Relaxed structures: amorphous As31S41Se28

A learned potential made each cell by melting and quenching, and DFT then relaxed it at 0 K.

A cell of the glass, with its volume free (As30S40Se27), relaxed in r2SCAN+rVV10:
97
Lattice="13.7846 0 0 0 13.7846 0 0 0 13.7846" pbc="T T T"
S 6.428 3.119 0.203
As 13.114 5.108 0.184
S 10.427 6.793 0.217
As 13.635 10.555 0.234
As 2.671 3.67 0.6
As 6.032 5.347 0.682
S 13.194 0.085 0.771
As 4.881 8.999 0.799
S 3.632 10.883 1.013
S 12.119 12.119 0.97
Se 6.028 13.62 1.13
As 8.602 7.636 1.295
As 8.431 13.163 1.385
S 11.418 5.612 1.618
Se 12.734 8.819 1.732
Se 0.701 4.187 1.975
S 1.002 13.649 2.028
As 5.805 2.045 2.085
S 3.519 2.105 2.083
S 7.666 5.806 2.238
S 2.212 10.35 2.345
S 7.957 11.108 2.263
As 8.972 2.523 3.12
As 9.932 10.443 3.162
S 9.355 8.247 3.343
S 9.099 0.288 3.384
Se 3.77 6.939 3.396
S 13.097 9.631 3.736
As 0.287 0.88 3.929
S 5.058 10.091 3.905
Se 11.142 3.035 4.09
As 4.542 4.738 4.097
Se 3.566 13.2 4.107
S 12.443 13.119 4.41
As 2.998 10.896 4.572
Se 2.482 3.75 4.808
Se 10.431 5.094 4.932
As 0.98 8.508 4.855
S 7.671 2.92 5.012
S 13.731 6.479 4.959
S 1.963 0.252 5.345
S 5.919 9.031 5.397
Se 9.159 10.766 5.52
As 4.233 7.511 5.692
Se 6.522 12.908 5.769
Se 11.504 0.591 5.929
S 5.467 5.611 5.998
As 1.487 5.429 6.251
As 8.702 4.334 6.441
S 11.111 10.634 6.483
S 5.177 0.738 6.611
As 8.36 0.389 6.679
S 0.34 9.682 6.69
Se 0.042 3.684 7.029
Se 3.663 11.34 7.323
S 10.265 3.09 7.602
Se 11.321 12.512 7.729
S 3.846 3.173 8.037
Se 6.713 1.399 8.147
As 2.221 9.627 8.053
Se 11.895 6.76 8.328
S 9.252 12.792 8.38
Se 8.615 8.725 8.505
As 6.607 10.089 8.489
Se 1.337 0.641 8.825
As 4.35 5.275 8.813
As 12.784 4.632 9.016
S 6.627 5.223 9.179
As 9.398 2.424 9.607
S 5.29 8.628 9.647
S 1.104 10.918 9.604
As 13.587 7.849 9.711
As 2.653 12.607 9.734
As 2.648 2.433 9.844
S 11.453 1.467 9.961
Se 0.892 5.731 10.106
S 7.118 11.445 10.341
S 9.627 4.39 10.733
Se 4.464 1.145 10.831
Se 8.828 8.606 10.846
As 4.382 10.123 11.113
S 8.924 10.769 11.094
As 6.317 4.364 11.237
Se 3.97 4.969 11.202
Se 10.913 0.294 11.799
S 12.716 7.813 11.825
Se 2.441 8.851 11.895
S 1.952 12.632 12.02
Se 12.05 9.862 12.28
S 9.286 1.52 12.618
S 7.036 6.108 12.605
As 3.246 0.459 12.829
S 5.884 9.852 12.789
Se 1.522 2.19 12.887
S 12.181 3.259 12.923
As 9.991 3.718 12.932
Se 3.32 7.478 13.584

A cell of the glass, with its volume free (As32S42Se29), relaxed in r2SCAN+rVV10:
103
Lattice="14.2311 0 0 0 14.2311 0 0 0 14.2311" pbc="T T T"
As 11.401 0.892 0.127
Se 11.192 12.679 0.122
S 4.803 3.23 0.327
Se 13.697 5.35 0.42
Se 6.322 11.06 0.43
Se 13.769 9.342 0.69
S 6.574 0.439 1.193
As 5.934 5.851 1.714
S 3.715 6.491 1.849
S 11.458 7.446 1.806
Se 7.302 7.814 1.833
Se 3.532 8.657 1.823
S 12.747 1.26 1.857
As 11.809 5.169 1.948
S 12.315 12.195 1.944
As 5.939 2.396 2.112
Se 1.518 3.075 2.525
As 7.322 11.676 2.553
Se 9.582 0.116 2.774
S 9.15 10.346 2.775
Se 2.332 11.418 2.966
As 0.951 5.339 3.246
As 11.911 13.933 3.33
Se 4.092 1.546 3.402
S 0.861 14.084 3.585
Se 12.944 4.89 4.03
S 6.103 5.589 3.958
As 8.04 4.452 4.143
As 2.891 9.359 4.073
S 6.064 10.477 4.071
S 9.513 6.237 4.311
Se 0.699 8.299 4.295
Se 0.774 1.88 4.481
S 5.423 0.229 4.597
S 9.404 11.136 4.631
As 8.874 1.287 4.787
As 2.131 12.837 4.991
S 10.978 1.989 5.278
S 1.813 5.046 5.349
As 7.439 10.712 5.826
S 0.284 11.718 5.789
S 10.566 5.701 6.001
As 1.567 7.106 6.211
S 3.992 2.836 6.312
Se 7.863 8.397 6.367
Se 7.881 3.915 6.518
S 8.514 14.003 6.469
As 5.685 1.344 6.614
S 11.719 12.92 6.838
S 1.093 10.418 7.137
S 1.376 0.579 7.294
As 5.006 6.158 7.306
S 9.073 5.633 7.356
Se 13.62 6.985 7.432
Se 4.346 8.505 7.362
Se 10.967 2.103 7.461
S 13.285 4.835 7.604
Se 4.734 13.632 7.75
As 11.653 10.864 7.807
As 10.176 14.1 7.975
As 6.559 8.704 8.383
As 3.362 3.135 8.452
S 3.213 5.406 8.469
S 9.488 10.997 8.627
S 2.026 11.577 8.563
As 0.466 13.415 8.637
S 6.405 6.551 9.087
S 6.238 13.563 9.362
Se 5.588 2.913 9.526
As 13.251 4.081 9.741
S 12.615 11.124 9.851
Se 1.483 8.309 10.036
As 9.536 9.287 10.086
Se 11.989 9.067 10.28
Se 8.646 2.594 10.429
S 1.347 0.121 10.592
As 5.02 0.78 10.568
S 1.024 4.558 10.651
S 11.91 5.637 10.71
Se 11.683 0.797 10.807
As 3.611 9.187 10.824
S 9.622 0.879 11.433
As 0.942 6.591 11.669
S 3.236 11.241 11.723
S 8.089 5.951 11.911
Se 9.047 10.762 11.943
S 11.169 4.258 12.102
As 0.067 13.365 12.142
As 7.298 3.791 12.2
S 6.465 0.86 12.323
Se 3.22 6.079 12.33
Se 13.271 1.35 12.726
S 3.744 8.122 12.854
S 0.295 10.089 12.961
As 9.761 5.529 13.37
S 9.3 9.31 13.586
As 2.23 10.957 13.741
As 5.029 14.184 13.82
As 7.072 8.872 13.916
S 3.56 1.664 14.114
Se 8.739 3.468 14.141
As 12.567 7.461 14.075
Se 1.513 13.294 14.056

A cell of the glass, with its volume free (As30S40Se27), relaxed in r2SCAN+rVV10:
97
Lattice="13.8623 0 0 0 13.8623 0 0 0 13.8623" pbc="T T T"
As 2.287 1.951 0.103
S 4.403 11.5 0.12
Se 12.649 1.835 0.246
Se 9.741 4.194 0.223
Se 0.081 9.661 0.197
S 12.424 6.579 0.464
Se 2.391 12.331 0.484
Se 12.768 13.338 0.482
As 11.715 8.744 0.647
As 5.047 8.303 0.676
S 7.155 9.154 0.849
S 3.82 3.392 0.952
S 5.528 6.085 0.97
As 9.386 2.087 1.262
S 0.482 2.763 1.301
S 2.845 0.311 1.625
S 7.264 2.836 1.79
As 1.27 8.351 1.809
S 9.846 11.684 1.917
S 13.518 6.66 2.162
Se 8.143 13.08 2.24
Se 11.757 12.601 2.497
As 9.389 7.217 2.646
S 4.644 8.992 2.832
S 6.259 1.633 2.964
As 6.829 9.464 3.1
S 10.204 5.339 3.595
Se 2.808 2.594 3.748
S 0.664 9.415 3.713
S 7.469 7.369 3.829
S 10.728 8.722 3.796
S 2.469 6.394 3.879
S 5.523 4.654 4.188
S 5.657 12.862 4.542
As 7.917 12.75 4.631
Se 11.754 2.33 4.734
S 8.496 1.085 5.065
As 2.067 8.292 5.093
Se 1.403 1.458 5.266
As 4.604 2.953 5.349
As 13.817 3.42 5.29
As 4.234 6.133 5.331
As 11.432 5.943 5.437
Se 2.815 11.811 5.641
S 10.575 8.033 5.685
S 5.619 9.653 6.04
As 8.085 5.031 6.211
As 11.381 0.511 6.313
S 0.736 7.09 6.499
S 7.605 9.909 6.493
As 5.038 11.851 6.487
S 3.465 4.468 6.675
S 13.749 10.379 6.898
As 8.046 1.122 7.281
Se 10.214 5.006 7.323
S 6.814 6.548 7.438
Se 13.432 0.146 7.496
Se 6.99 3.285 7.519
S 13.41 3.843 7.515
As 1.65 11.426 7.812
As 8.261 8.205 7.938
Se 10.258 1.477 8.19
As 0.487 8.539 8.208
As 0.761 2.183 8.36
S 2.586 9.462 8.462
Se 3.206 13.84 9.035
S 8.688 12.099 9.116
S 11.157 8.886 9.248
As 11.832 11.133 9.245
As 4.113 6.759 9.332
S 4.723 1.445 9.581
As 6.751 11.017 9.655
Se 1.827 6.086 9.775
S 7.134 8.777 9.825
Se 5.294 4.697 10.039
Se 3.487 3.222 10.307
As 9.297 6.118 10.29
S 8.827 3.917 10.599
S 13.521 10.935 10.577
Se 13.859 2.385 10.678
Se 10.063 11.986 10.812
Se 0.043 0.015 10.931
Se 11.578 5.932 11
As 12.275 8.273 11.098
Se 2.297 13.273 11.211
S 4.238 7.848 11.34
As 1.998 7.602 11.703
S 6.92 11.181 11.908
S 7.532 1.134 12.052
As 5.129 12.515 12.087
Se 8.082 6.68 12.342
As 7.828 4.318 12.607
S 10.726 9.125 12.56
S 5.955 0.53 13.182
Se 9.347 0.537 13.157
As 4.187 5.056 13.276
Se 1.983 6.022 13.518

A cell of the glass, with its volume free (As32S42Se29), relaxed in r2SCAN+rVV10:
103
Lattice="14.2283 0 0 0 14.2283 0 0 0 14.2283" pbc="T T T"
S 8.321 9.022 0.452
As 10.613 8.934 0.643
Se 2.201 14.046 0.776
Se 4.512 2.403 0.871
Se 4.496 10.831 0.937
As 4.562 13.323 0.927
S 9.455 13.947 0.909
As 1.506 4.312 1.108
S 3.628 7.353 1.253
Se 7.888 12.542 1.461
S 10.601 3.44 1.649
As 5.683 4.229 1.904
S 10.742 7.114 1.978
Se 0.41 2.532 2.334
As 8.84 4.673 2.348
S 1.592 10.967 2.318
Se 0.378 6.073 2.369
S 10.954 10.236 2.497
S 7.397 2.965 2.739
As 2.335 1.153 2.792
As 2.278 7.234 3.166
As 3.69 11.107 3.193
S 4.581 13.26 3.189
As 11.743 4.184 3.507
S 7.218 8.08 3.552
As 13.61 13.224 3.653
As 10.752 8.42 3.827
Se 0.188 10.912 4.002
S 7.995 0.166 4.185
S 3.278 5.494 4.285
S 9.82 5.094 4.376
Se 1.295 14.213 4.65
Se 11.729 2.051 4.664
Se 13.105 8.101 4.715
As 6.73 6.247 4.844
S 10.898 12.02 5.089
S 5.769 10.199 5.312
As 7.838 9.215 5.424
S 4.538 6.601 5.453
As 8.737 12.778 5.573
S 12.421 13.287 5.595
As 8.469 1.779 5.743
S 12.511 6.227 5.848
S 0.433 3.487 6.146
Se 6.133 1.837 6.536
As 0.447 5.73 6.562
Se 2.124 8.807 6.604
Se 5.638 11.952 6.613
As 12.499 3.163 6.694
S 7.424 7.332 6.691
As 12.824 10.286 6.771
S 9.228 0.088 7.115
S 11.221 8.81 7.535
Se 6.2 3.74 7.904
Se 0.607 9.929 8.045
S 12.763 1.414 8.091
S 3.036 5.421 8.106
As 3.566 7.655 8.242
Se 9.697 3.265 8.334
S 8.762 11.073 8.465
Se 5.021 10.799 8.639
Se 12.287 11.803 8.699
Se 13.823 5.85 8.811
As 10.684 10.086 9.283
As 10.901 1.456 9.394
As 7.641 2.705 9.543
S 3.421 11.975 9.537
S 9.539 6.861 9.623
Se 1.302 2.791 9.804
As 1.657 5.171 9.904
As 7.407 6.24 9.941
S 2.433 8.21 10.157
S 7.844 11.681 10.201
Se 4.609 1.079 10.45
S 0.658 11.17 11.135
S 7.734 4.289 11.161
As 9.496 12.902 11.232
Se 4.337 13.117 11.216
S 11.56 2.608 11.26
Se 4.037 9.143 11.326
S 12.326 8.133 11.395
As 2.73 2.143 11.626
As 10.078 7.894 11.647
Se 13.79 0.047 11.742
S 7.071 7.686 11.68
As 12.931 12.012 11.816
Se 3.907 4.227 11.927
S 13.881 5.305 12.209
S 5.161 7.472 12.336
S 7.837 14.118 12.26
S 11.907 1.021 12.489
S 9.972 11.433 12.919
As 5.768 3.106 13.036
Se 10.32 6.006 13.139
As 12.625 6.856 13.265
As 1.429 10.971 13.288
As 7.9 11.005 13.709
S 8.656 1.023 13.759
Se 13.97 3.754 13.783
S 2.406 7.127 13.869
Se 0.806 8.677 13.941
S 6.611 4.897 14.14
Se 13.461 11.413 14.158

A cell of the glass, with its volume free (As30S40Se27), relaxed in r2SCAN+rVV10:
97
Lattice="14.0685 0 0 0 14.0685 0 0 0 14.0685" pbc="T T T"
S 7.51 10.431 0.131
S 10.86 4.925 0.398
Se 9.654 1.467 0.65
S 1.17 9.766 0.85
Se 7.275 4.213 0.933
Se 6.44 13.514 0.977
As 8.884 8.913 1.148
As 2.609 6.71 1.312
S 13.549 2.367 1.42
Se 11.319 0.029 1.589
S 2.633 11.006 1.588
As 1.246 12.835 1.628
Se 5.62 2.805 1.849
S 4.297 8.074 1.842
As 0.289 4.374 2.031
S 10.178 10.612 1.955
S 6.589 0.958 2.54
S 2.217 3.379 2.648
Se 7.635 5.814 2.613
Se 3.634 5.09 2.796
S 10.785 7.21 2.787
S 2.744 14.017 2.822
As 11.815 2.052 2.87
As 13.02 7.135 3.328
As 9.857 5.21 3.452
S 0.192 12.07 3.533
Se 6.805 11.172 3.552
As 9.199 11.168 3.917
Se 13.149 4.846 4.118
As 3.764 8.686 4.078
Se 8.998 0.543 4.6
Se 2.102 6.966 4.705
S 5.766 7.805 4.745
As 1.571 13.433 4.695
Se 13.039 1.36 4.827
As 11.904 13.283 5.092
S 12.757 8.409 5.176
Se 9.003 9.12 5.24
As 7.973 2.537 5.465
As 6.713 9.768 5.528
S 9.55 5.636 5.672
S 2.777 11.715 5.682
Se 4.028 1.557 5.776
Se 10.023 3.573 6.286
S 1.776 4.096 6.424
As 0.605 8.126 6.374
S 13.267 12.231 6.555
Se 10.15 13.988 6.628
As 1.895 1.903 6.896
Se 5.623 4.691 6.862
Se 4.057 9.095 7.055
S 7.267 1.516 7.355
S 13.64 6.372 7.436
S 2.793 12.605 7.522
As 5.252 2.456 7.657
S 4.82 12.76 8.003
S 3.083 7.561 8.332
As 1.137 5.025 8.396
Se 10.586 10.534 8.445
As 11.959 12.591 8.436
As 2.432 9.749 8.681
As 7.129 5.06 8.756
S 6.868 7.3 8.922
S 2.584 2 9.082
S 13.534 3.604 9.177
S 13.656 12.112 9.815
As 0.506 1.746 9.93
As 4.38 12.368 10.192
S 11.2 9.631 10.305
S 3.982 10.135 10.31
S 5.689 4.7 10.52
As 5.4 6.948 10.655
S 7.411 10.268 10.666
Se 8.468 2.311 10.854
S 1.445 7.132 10.945
Se 6.752 12.337 10.904
Se 10.495 13.162 10.964
S 9.09 4.294 11.549
Se 12.068 6.093 11.64
Se 0.328 8.926 11.653
As 12.8 13.065 11.752
As 10.331 10.924 12.017
S 3.155 0.932 12.148
Se 1.376 2.242 12.231
S 1.421 5.665 12.339
S 1.572 12.089 12.344
S 7.152 1.491 12.445
As 11.187 3.984 12.407
Se 6.869 7.253 12.595
As 6.256 9.549 12.579
As 2.17 9.908 12.887
S 12.38 11.255 13.044
Se 3.414 5.702 13.308
S 2.943 13.363 13.323
S 10.105 8.326 13.362
As 8.344 13.934 13.535
As 11.832 6.905 13.931

A cell of the glass, with its volume free (As32S42Se29), relaxed in r2SCAN+rVV10:
103
Lattice="14.1393 0 0 0 14.1393 0 0 0 14.1393" pbc="T T T"
As 11.968 2.095 0.179
S 5.884 12.013 0.409
As 3.78 2.877 0.502
As 12.709 7.523 0.534
As 4.966 6.324 0.556
S 6.032 3.411 0.651
S 1.974 10.915 0.661
As 5.605 0.006 0.989
As 9.404 9.405 0.963
S 12.473 4.138 1.142
Se 13.113 12.638 1.407
S 10.531 1.012 1.539
As 14.114 10.461 1.655
As 3.264 9.406 1.803
Se 9.252 11.618 1.825
S 7.712 8.27 1.982
As 8.599 2.188 2.083
Se 0.624 1.477 2.17
S 1.824 7.658 2.233
S 7.391 0.291 2.506
Se 10.96 4.591 2.641
Se 3.972 13.431 2.61
Se 4.7 6.567 2.975
As 0.386 13.45 3.152
S 6.651 5.506 3.62
As 9.029 7.318 3.553
Se 10.744 9.127 3.642
Se 2.417 4.267 3.679
As 11.32 2.65 4.133
As 4.546 1.027 4.155
As 1.093 2.472 4.327
As 1.026 8.026 4.379
Se 8.984 2.533 4.515
S 2.283 11.116 4.581
Se 0.306 5.762 4.938
Se 12.917 13.979 4.886
S 2.542 0.91 5.251
Se 7.464 11.183 5.345
S 8.054 8.1 5.445
S 0.431 10.851 5.424
As 7.847 13.577 5.454
S 6.494 5.357 5.639
As 9.482 9.84 5.658
As 3.868 9.89 5.704
S 2.775 7.889 5.818
S 11.216 6.347 5.936
Se 5.5 13.82 5.998
Se 6.058 3.275 6.254
Se 12.162 3.06 6.393
S 13.123 6.859 6.509
As 14.035 12.729 6.647
As 3.686 3.491 6.999
S 12.062 11.769 7.127
Se 8.906 0.065 7.586
S 10.157 5.806 7.558
Se 3.482 10.805 7.886
As 10.459 3.533 7.993
S 6.284 8.545 8.123
S 3.864 5.518 8.193
As 2.622 0.367 8.278
Se 0.903 3.57 8.271
S 0.565 1.432 8.448
S 11.613 8.658 8.65
S 9.602 9.009 8.563
As 5.82 10.69 8.687
S 4.012 2.09 8.756
S 0.455 10.322 8.779
As 7.033 0.424 9.053
As 12.41 10.739 9.162
Se 0.537 6.507 9.725
Se 12.095 3.777 9.852
S 7.785 2.353 10.045
S 11.243 0.081 10.13
S 3.72 4.975 10.132
As 5.637 7.903 10.209
As 9.903 12.397 10.188
S 2.189 7.929 10.293
Se 2.683 13.259 10.302
As 1.517 4.436 10.527
Se 8.892 9.205 10.684
Se 1.066 9.692 10.849
S 5.345 10.06 10.825
Se 7.578 13.05 10.867
S 7.718 7.391 11.046
S 10.876 4.208 11.673
S 12.494 7.101 11.667
Se 14.043 1.652 11.787
S 5.199 0.752 11.947
S 13.841 12.374 11.905
As 7.312 1.706 12.17
S 10.683 11.766 12.204
As 12.045 13.717 12.213
As 1.3 13.971 12.235
Se 3.756 2.377 12.273
S 10.322 2.578 12.732
Se 6.725 4.006 12.8
S 14.015 6.613 12.981
S 11.012 7.246 13.189
S 7.947 9.946 13.377
Se 3.985 8.382 13.887
As 8.084 12.139 13.899
Se 2.927 5.077 14.131
S 12.879 9.708 14.081
